Relaxed structures: Cu(001) on ZnO(11−20) (wurtzite structure)

The metal film is strained to fit the substrate, and the learned potential PET-MAD placed it. DFT then relaxed the substrate's upper half and the film's two nearest planes, with the rest of the film rigid.

The substrate's slab alone (24 O and 24 Zn atoms), relaxed in r2SCAN+rVV10:
48
Lattice="-5.5862 5.1955 0 -5.5862 -5.1955 0 0 0 26.4498" pbc="T T F"
O -3.763 -1.941 5.501
O -7.411 0.658 5.5
O -1.825 0.658 5.5
O -3.763 3.254 5.501
Zn -7.66 -2.711 5.732
Zn -9.097 -0.113 5.737
Zn -3.511 -0.114 5.737
Zn -7.66 2.485 5.732
Zn -4.68 -2.575 7.082
O -6.534 -1.95 7.118
Zn -6.493 0.022 7.08
Zn -0.907 0.022 7.08
O -10.225 0.648 7.119
O -4.639 0.648 7.119
Zn -4.68 2.621 7.082
O -6.534 3.245 7.118
Zn -7.448 -2.6 8.748
O -3.724 -1.973 8.748
Zn -9.31 -0.002 8.748
Zn -3.724 -0.002 8.748
O -7.448 0.624 8.748
O -1.862 0.624 8.748
Zn -7.448 2.596 8.748
O -3.724 3.222 8.748
Zn -4.667 -2.607 10.335
Zn -6.505 -0.01 10.335
Zn -0.919 -0.01 10.335
Zn -4.667 2.588 10.335
O -6.532 -1.983 10.367
O -10.225 0.615 10.367
O -4.639 0.615 10.367
O -6.532 3.213 10.367
Zn -7.483 -2.603 12.016
O -3.747 -1.974 11.971
Zn -9.274 -0.005 12.016
Zn -3.688 -0.005 12.016
O -7.423 0.624 11.972
O -1.837 0.624 11.972
Zn -7.483 2.593 12.016
O -3.747 3.222 11.971
Zn -4.866 -2.741 13.357
Zn -6.303 -0.143 13.357
Zn -0.717 -0.143 13.357
Zn -4.866 2.454 13.357
O -6.556 -1.969 13.592
O -10.199 0.628 13.593
O -4.613 0.628 13.593
O -6.556 3.226 13.592

The strained film alone (36 Cu atoms), relaxed in r2SCAN+rVV10:
36
Lattice="-5.5862 5.1955 0 -5.5862 -5.1955 0 0 0 26.4498" pbc="T T F"
Cu -5.581 -3.993 15.731
Cu -7.443 -2.261 15.731
Cu -3.719 -2.261 15.731
Cu -9.305 -0.529 15.731
Cu -5.581 -0.529 15.731
Cu -1.857 -0.529 15.731
Cu -7.443 1.203 15.731
Cu -3.719 1.203 15.731
Cu -5.581 2.934 15.731
Cu -5.581 -2.26 17.459
Cu -7.443 -0.529 17.459
Cu -3.719 -0.529 17.459
Cu -9.305 1.203 17.459
Cu -5.581 1.203 17.459
Cu -1.857 1.203 17.459
Cu -7.443 2.935 17.459
Cu -3.719 2.935 17.459
Cu -5.581 4.667 17.459
Cu -5.581 -3.992 19.268
Cu -7.443 -2.26 19.268
Cu -3.719 -2.26 19.268
Cu -9.305 -0.528 19.268
Cu -5.581 -0.528 19.268
Cu -1.857 -0.528 19.268
Cu -7.443 1.204 19.268
Cu -3.719 1.204 19.268
Cu -5.581 2.936 19.268
Cu -5.581 -2.26 21.048
Cu -7.443 -0.528 21.048
Cu -3.719 -0.528 21.048
Cu -9.305 1.204 21.048
Cu -5.581 1.204 21.048
Cu -1.857 1.204 21.048
Cu -7.443 2.936 21.048
Cu -3.719 2.936 21.048
Cu -5.581 4.667 21.048
